Relaxed structures from a DFT study of RhF adsorbed on Rh(111) precovered with 6.0 N per nm²

They can include metastable forms and reference structures, such as a clean host or a free molecule. Learned potentials proposed many of the starting structures, and made any amorphous part.

A slab (FN6Rh65), relaxed in rev-vdW-DF2 with the first 32 atoms held:
72
Lattice="10.7803 0 0 -5.3901 9.336 0 0 0 25" pbc="T T F"
Rh 0 1.556 6
Rh 2.695 1.556 6
Rh 5.39 1.556 6
Rh 8.085 1.556 6
Rh -1.347 3.89 6
Rh 1.347 3.89 6
Rh 4.043 3.89 6
Rh 6.738 3.89 6
Rh -2.695 6.224 6
Rh 0 6.224 6
Rh 2.695 6.224 6
Rh 5.39 6.224 6
Rh -4.043 8.558 6
Rh -1.348 8.558 6
Rh 1.348 8.558 6
Rh 4.043 8.558 6
Rh 1.347 0.778 8.2
Rh 4.043 0.778 8.2
Rh 6.738 0.778 8.2
Rh 9.433 0.778 8.2
Rh 0 3.112 8.2
Rh 2.695 3.112 8.2
Rh 5.39 3.112 8.2
Rh 8.085 3.112 8.2
Rh -1.347 5.446 8.2
Rh 1.347 5.446 8.2
Rh 4.043 5.446 8.2
Rh 6.738 5.446 8.2
Rh -2.695 7.78 8.2
Rh 0 7.78 8.2
Rh 2.695 7.78 8.2
Rh 5.39 7.78 8.2
Rh 5.389 0.006 10.331
Rh -1.349 2.336 10.335
Rh 4.045 2.33 10.334
Rh 8.084 4.666 10.335
Rh 4.025 6.994 10.335
Rh 2.716 0.01 10.375
Rh 1.346 2.337 10.368
Rh 6.741 2.334 10.411
Rh -0.017 4.654 10.359
Rh 2.687 4.663 10.39
Rh 5.389 4.674 10.388
Rh -4.042 7.011 10.369
Rh -1.344 6.995 10.376
Rh 1.338 6.999 10.385
Rh -5.378 9.333 10.368
Rh 2.705 9.332 10.383
Rh 0.048 1.526 12.625
Rh 8.094 1.515 12.612
Rh 2.637 1.556 12.624
Rh 1.322 3.917 12.635
Rh 4.061 3.908 12.608
Rh 6.706 3.916 12.604
Rh 0.019 6.187 12.636
Rh 5.405 6.215 12.564
Rh -2.701 6.291 12.62
Rh -1.369 8.507 12.621
Rh -3.985 8.596 12.573
Rh 1.362 8.573 12.6
Rh 4.042 8.579 12.56
Rh 5.391 1.56 12.717
Rh -1.383 3.874 12.708
Rh 2.663 6.206 12.866
N 9.451 2.21 13.712
N 3.914 2.416 13.706
N 7.973 4.76 13.704
N 0.004 9.199 13.712
N 4.162 7.078 13.79
N 1.226 5.372 13.852
Rh 5.553 7.893 14.709
F -4.011 8.562 15.99

A slab (FN6Rh65), relaxed in rev-vdW-DF2 with the first 32 atoms held:
72
Lattice="10.7803 0 0 -5.3901 9.336 0 0 0 25" pbc="T T F"
Rh 0 1.556 6
Rh 2.695 1.556 6
Rh 5.39 1.556 6
Rh 8.085 1.556 6
Rh -1.347 3.89 6
Rh 1.347 3.89 6
Rh 4.043 3.89 6
Rh 6.738 3.89 6
Rh -2.695 6.224 6
Rh 0 6.224 6
Rh 2.695 6.224 6
Rh 5.39 6.224 6
Rh -4.043 8.558 6
Rh -1.348 8.558 6
Rh 1.348 8.558 6
Rh 4.043 8.558 6
Rh 1.347 0.778 8.2
Rh 4.043 0.778 8.2
Rh 6.738 0.778 8.2
Rh 9.433 0.778 8.2
Rh 0 3.112 8.2
Rh 2.695 3.112 8.2
Rh 5.39 3.112 8.2
Rh 8.085 3.112 8.2
Rh -1.347 5.446 8.2
Rh 1.347 5.446 8.2
Rh 4.043 5.446 8.2
Rh 6.738 5.446 8.2
Rh -2.695 7.78 8.2
Rh 0 7.78 8.2
Rh 2.695 7.78 8.2
Rh 5.39 7.78 8.2
Rh 5.382 0.006 10.328
Rh 4.04 2.332 10.339
Rh -2.694 4.673 10.325
Rh -0.009 4.666 10.348
Rh 4.039 6.993 10.343
Rh -5.377 9.329 10.349
Rh 2.703 0.002 10.39
Rh 1.355 2.329 10.37
Rh 6.738 2.333 10.4
Rh 9.436 2.326 10.374
Rh 2.689 4.664 10.39
Rh 5.397 4.676 10.38
Rh -4.042 6.999 10.382
Rh -1.343 6.997 10.376
Rh 1.344 7.001 10.377
Rh 2.692 9.331 10.357
Rh 8.124 1.537 12.516
Rh 2.677 1.607 12.644
Rh -1.333 3.846 12.608
Rh 1.308 3.916 12.643
Rh 4.083 3.928 12.603
Rh 6.736 3.897 12.597
Rh 0.046 6.21 12.643
Rh 5.395 6.237 12.605
Rh -2.675 6.28 12.617
Rh -1.334 8.505 12.623
Rh -3.964 8.605 12.646
Rh 1.381 8.581 12.588
Rh 4.006 8.611 12.553
Rh 0.015 1.575 12.682
Rh 5.412 1.567 12.72
Rh 2.699 6.227 12.861
N -2.677 4.672 13.642
N 3.979 2.447 13.72
N 0.032 9.205 13.713
N 1.256 5.385 13.837
N 4.2 7.114 13.823
N 0.742 0.439 14.051
Rh 5.245 8.375 14.857
F 4.965 8.066 16.711

A slab (FN6Rh65), relaxed in rev-vdW-DF2 with the first 32 atoms held:
72
Lattice="10.7803 0 0 -5.3901 9.336 0 0 0 25" pbc="T T F"
Rh 0 1.556 6
Rh 2.695 1.556 6
Rh 5.39 1.556 6
Rh 8.085 1.556 6
Rh -1.347 3.89 6
Rh 1.347 3.89 6
Rh 4.043 3.89 6
Rh 6.738 3.89 6
Rh -2.695 6.224 6
Rh 0 6.224 6
Rh 2.695 6.224 6
Rh 5.39 6.224 6
Rh -4.043 8.558 6
Rh -1.348 8.558 6
Rh 1.348 8.558 6
Rh 4.043 8.558 6
Rh 1.347 0.778 8.2
Rh 4.043 0.778 8.2
Rh 6.738 0.778 8.2
Rh 9.433 0.778 8.2
Rh 0 3.112 8.2
Rh 2.695 3.112 8.2
Rh 5.39 3.112 8.2
Rh 8.085 3.112 8.2
Rh -1.347 5.446 8.2
Rh 1.347 5.446 8.2
Rh 4.043 5.446 8.2
Rh 6.738 5.446 8.2
Rh -2.695 7.78 8.2
Rh 0 7.78 8.2
Rh 2.695 7.78 8.2
Rh 5.39 7.78 8.2
Rh 2.693 0.005 10.326
Rh 9.429 2.327 10.337
Rh 5.386 4.679 10.334
Rh 1.346 7.012 10.332
Rh 4.061 7.006 10.329
Rh 0.007 0.011 10.379
Rh 8.091 0.001 10.406
Rh 1.344 2.345 10.403
Rh 4.048 2.324 10.373
Rh 6.738 2.341 10.376
Rh 0.004 4.657 10.368
Rh 2.707 4.659 10.357
Rh 8.078 4.662 10.356
Rh -1.352 7.001 10.369
Rh 6.737 6.997 10.418
Rh -0.001 9.333 10.37
Rh -2.639 6.192 12.537
Rh 2.688 6.226 12.47
Rh 5.421 1.525 12.635
Rh 0.005 1.58 12.606
Rh 2.704 1.604 12.627
Rh 4.046 3.82 12.609
Rh -1.369 3.928 12.601
Rh 6.753 3.936 12.591
Rh -0.025 6.217 12.635
Rh -1.343 8.504 12.605
Rh -4.06 8.56 12.601
Rh 4.083 8.559 12.601
Rh 1.402 3.912 12.691
Rh 8.07 1.547 12.81
Rh 5.378 6.245 12.795
Rh 1.32 8.549 12.75
N -2.682 9.331 13.645
N -1.259 2.426 13.721
N 5.394 4.529 13.723
N 6.64 0.772 13.851
N 1.294 5.534 13.869
N 3.857 7.153 13.867
Rh 2.249 6.868 14.867
F 1.939 7.439 16.642

A slab (FN6Rh65), relaxed in rev-vdW-DF2 with the first 32 atoms held:
72
Lattice="10.7803 0 0 -5.3901 9.336 0 0 0 25" pbc="T T F"
Rh 0 1.556 6
Rh 2.695 1.556 6
Rh 5.39 1.556 6
Rh 8.085 1.556 6
Rh -1.347 3.89 6
Rh 1.347 3.89 6
Rh 4.043 3.89 6
Rh 6.738 3.89 6
Rh -2.695 6.224 6
Rh 0 6.224 6
Rh 2.695 6.224 6
Rh 5.39 6.224 6
Rh -4.043 8.558 6
Rh -1.348 8.558 6
Rh 1.348 8.558 6
Rh 4.043 8.558 6
Rh 1.347 0.778 8.2
Rh 4.043 0.778 8.2
Rh 6.738 0.778 8.2
Rh 9.433 0.778 8.2
Rh 0 3.112 8.2
Rh 2.695 3.112 8.2
Rh 5.39 3.112 8.2
Rh 8.085 3.112 8.2
Rh -1.347 5.446 8.2
Rh 1.347 5.446 8.2
Rh 4.043 5.446 8.2
Rh 6.738 5.446 8.2
Rh -2.695 7.78 8.2
Rh 0 7.78 8.2
Rh 2.695 7.78 8.2
Rh 5.39 7.78 8.2
Rh 0.009 0 10.345
Rh 1.336 2.326 10.337
Rh -2.698 4.676 10.336
Rh 5.403 4.669 10.327
Rh 1.343 7.011 10.329
Rh -0.006 9.333 10.343
Rh 2.682 0 10.39
Rh 8.07 0.004 10.375
Rh 4.051 2.334 10.379
Rh 6.748 2.337 10.413
Rh 9.426 2.334 10.383
Rh 0 4.664 10.376
Rh 2.701 4.667 10.373
Rh -4.035 6.99 10.391
Rh -1.328 7.008 10.39
Rh 4.04 7.004 10.374
Rh 8.091 1.538 12.546
Rh 4.006 8.519 12.543
Rh 2.721 1.577 12.602
Rh 5.391 1.588 12.601
Rh -1.33 3.885 12.601
Rh 1.366 3.925 12.598
Rh 4.036 3.887 12.603
Rh 0.011 6.198 12.615
Rh 2.704 6.213 12.597
Rh 5.37 6.237 12.605
Rh -2.654 6.274 12.638
Rh -1.424 8.579 12.644
Rh 0.018 1.591 12.72
Rh 6.752 3.879 12.737
Rh -4.052 8.501 12.657
Rh 1.345 8.562 12.769
N 5.253 0.094 13.72
N 1.471 2.427 13.718
N -2.56 4.739 13.722
N 5.28 4.729 13.721
N 1.357 6.862 13.739
N 5.297 9.233 13.811
Rh 9.256 0.659 14.727
F 8.118 1.51 15.974
